Relaxed crystal structures

Mn8Si (R-3m), relaxed in r2SCAN:
{"group": "R-3m", "cell": {"a": 7.429, "c": 7.798}, "sites": [["Mn", "6c", 0, 0, 0.1679], ["Mn", "18f", 0.3335, 0, 0], ["Si", "3b", 0, 0, 0.5]]}

Mn8Si (R-3), relaxed in r2SCAN:
{"group": "R-3", "cell": {"a": 7.504, "c": 7.842}, "sites": [["Mn", "6c", 0, 0, 0.1685], ["Mn", "18f", 0.3198, -0.0305, 0.0367], ["Si", "3b", 0, 0, 0.5]]}

Mn8Si (Cmcm), relaxed in r2SCAN:
{"group": "Cmcm", "cell": {"a": 3.769, "b": 32.608, "c": 3.767}, "sites": [["Mn", "4c", 0, 0.25, 0.25], ["Si", "4c", 0, 0.8038, 0.25], ["Mn", "4c", 0, 0.6964, 0.25], ["Mn", "4c", 0, 0.3568, 0.25], ["Mn", "4c", 0, 0.1432, 0.25], ["Mn", "4c", 0, 0.913, 0.25], ["Mn", "4c", 0, 0.5864, 0.25], ["Mn", "4c", 0, 0.4714, 0.25], ["Mn", "4c", 0, 0.0287, 0.25]]}

Mn8Si (Cmcm), relaxed in r2SCAN:
{"group": "Cmcm", "cell": {"a": 3.812, "b": 32.688, "c": 3.787}, "sites": [["Mn", "4c", 0, 0.2507, 0.25], ["Mn", "4c", 0, 0.8067, 0.25], ["Mn", "4c", 0, 0.6928, 0.25], ["Si", "4c", 0, 0.3593, 0.25], ["Mn", "4c", 0, 0.1384, 0.25], ["Mn", "4c", 0, 0.9133, 0.25], ["Mn", "4c", 0, 0.5865, 0.25], ["Mn", "4c", 0, 0.4696, 0.25], ["Mn", "4c", 0, 0.0292, 0.25]]}

Mn13Si2 (Cmmm), relaxed in r2SCAN:
{"group": "Cmmm", "cell": {"a": 4.76, "b": 17.355, "c": 4.789}, "sites": [["Mn", "8n", 0, 0.3649, 0.2452], ["Mn", "2b", 0.5, 0, 0], ["Mn", "4i", 0, 0.0736, 0], ["Mn", "4h", 0.2481, 0, 0.5], ["Si", "4j", 0, 0.1275, 0.5], ["Mn", "4i", 0, 0.2169, 0], ["Mn", "4f", 0.25, 0.25, 0.5]]}

Mn8Si (I4/mmm), relaxed in r2SCAN:
{"group": "I4/mmm", "cell": {"a": 7.961, "c": 3.791}, "sites": [["Mn", "8h", 0.3363, 0.3363, 0], ["Mn", "8i", 0.3311, 0, 0], ["Si", "2a", 0, 0, 0]]}

Mn8Si (P21/m), relaxed in r2SCAN:
{"group": "P2_1/m", "cell": {"a": 4.552, "b": 5.409, "c": 38.948, "beta": 91.1}, "sites": [["Si", "2e", 0.1817, 0.25, 0.0266], ["Mn", "2e", 0.1809, 0.75, 0.0266], ["Mn", "4f", 0.6811, -0.0013, 0.0265], ["Si", "2e", 0.5453, 0.75, 0.0797], ["Mn", "2e", 0.5453, 0.25, 0.0799], ["Mn", "4f", 0.0455, 0.0013, 0.0799], ["Si", "2e", 0.9078, 0.25, 0.1331], ["Mn", "2e", 0.9083, 0.75, 0.133], ["Mn", "4f", 0.4083, -0.0009, 0.133], ["Si", "2e", 0.2733, 0.75, 0.1866], ["Mn", "2e", 0.2689, 0.25, 0.1873], ["Mn", "4f", 0.7664, 0.0006, 0.1864], ["Mn", "2e", 0.6523, 0.25, 0.2439], ["Mn", "2e", 0.641, 0.75, 0.2422], ["Mn", "4f", 0.1429, -0.0016, 0.2417], ["Mn", "2e", 0.2739, 0.25, 0.2988], ["Mn", "2e", 0.2784, 0.75, 0.2992], ["Mn", "4f", 0.7779, -0.0009, 0.2999], ["Mn", "2e", 0.6633, 0.25, 0.3567], ["Mn", "2e", 0.6646, 0.75, 0.3571], ["Mn", "4f", 0.1652, 0.0001, 0.3566], ["Mn", "2e", 0.2987, 0.25, 0.414], ["Mn", "2e", 0.2985, 0.75, 0.414], ["Mn", "4f", 0.7992, 0, 0.4141], ["Mn", "2e", 0.6835, 0.25, 0.4714], ["Mn", "2e", 0.683, 0.75, 0.4714], ["Mn", "4f", 0.1833, 0, 0.4713]]}

Mn8Si (P21/m), relaxed in r2SCAN:
{"group": "P2_1/m", "cell": {"a": 4.397, "b": 5.423, "c": 40.409, "beta": 90.53}, "sites": [["Si", "2e", 0.1815, 0.25, 0.0257], ["Mn", "2e", 0.1822, 0.75, 0.0259], ["Mn", "4f", 0.682, -0.0003, 0.0256], ["Si", "2e", 0.55, 0.75, 0.0772], ["Mn", "2e", 0.5484, 0.25, 0.0771], ["Mn", "4f", 0.0488, 0, 0.0776], ["Si", "2e", 0.9105, 0.25, 0.1292], ["Mn", "2e", 0.9122, 0.75, 0.1296], ["Mn", "4f", 0.4163, 0.001, 0.1283], ["Si", "2e", 0.2852, 0.75, 0.1784], ["Mn", "2e", 0.2772, 0.25, 0.1796], ["Mn", "4f", 0.7731, -0.0021, 0.1833], ["Mn", "2e", 0.7273, 0.25, 0.243], ["Mn", "2e", 0.725, 0.75, 0.2433], ["Mn", "4f", 0.2255, -0.0022, 0.2313], ["Mn", "2e", 0.2331, 0.25, 0.2873], ["Mn", "2e", 0.2334, 0.75, 0.2879], ["Mn", "4f", 0.7348, 0.0002, 0.3025], ["Mn", "2e", 0.7385, 0.25, 0.3611], ["Mn", "2e", 0.7385, 0.75, 0.3611], ["Mn", "4f", 0.2374, 0.0001, 0.3459], ["Mn", "2e", 0.2423, 0.25, 0.4043], ["Mn", "2e", 0.2423, 0.75, 0.4043], ["Mn", "4f", 0.7435, -0.0001, 0.4198], ["Mn", "2e", 0.7482, 0.25, 0.4785], ["Mn", "2e", 0.7482, 0.75, 0.4785], ["Mn", "4f", 0.247, -0.0001, 0.4629]]}

Mn8Si (R-3), relaxed in r2SCAN:
{"group": "R-3", "cell": {"a": 7.493, "c": 15.942}, "sites": [["Si", "6c", 0, 0, 0.1638], ["Mn", "3a", 0, 0, 0], ["Mn", "3b", 0, 0, 0.5], ["Mn", "6c", 0, 0, 0.3287], ["Mn", "18f", 0.3351, 0.0062, 0.1115], ["Mn", "18f", 0.3351, -0.0066, 0.2773]]}

Mn8Si (P1), relaxed in r2SCAN:
{"group": "P1", "cell": {"a": 4.453, "b": 4.682, "c": 6.632, "alpha": 86.71, "beta": 78.09, "gamma": 63.86}, "sites": [["Mn", "1a", 0, 0, 0], ["Mn", "1a", 0.0053, 0.6669, 0.3482], ["Mn", "1a", 0.2397, 0.6319, 0.6884], ["Mn", "1a", 0.3155, 0.0067, 0.3536], ["Mn", "1a", 0.3305, 0.3228, 0.0066], ["Mn", "1a", 0.5766, 0.9749, 0.6746], ["Mn", "1a", 0.6604, 0.3307, 0.3411], ["Mn", "1a", 0.6775, 0.654, 0.018], ["Si", "1a", 0.8808, 0.3326, 0.6763]]}
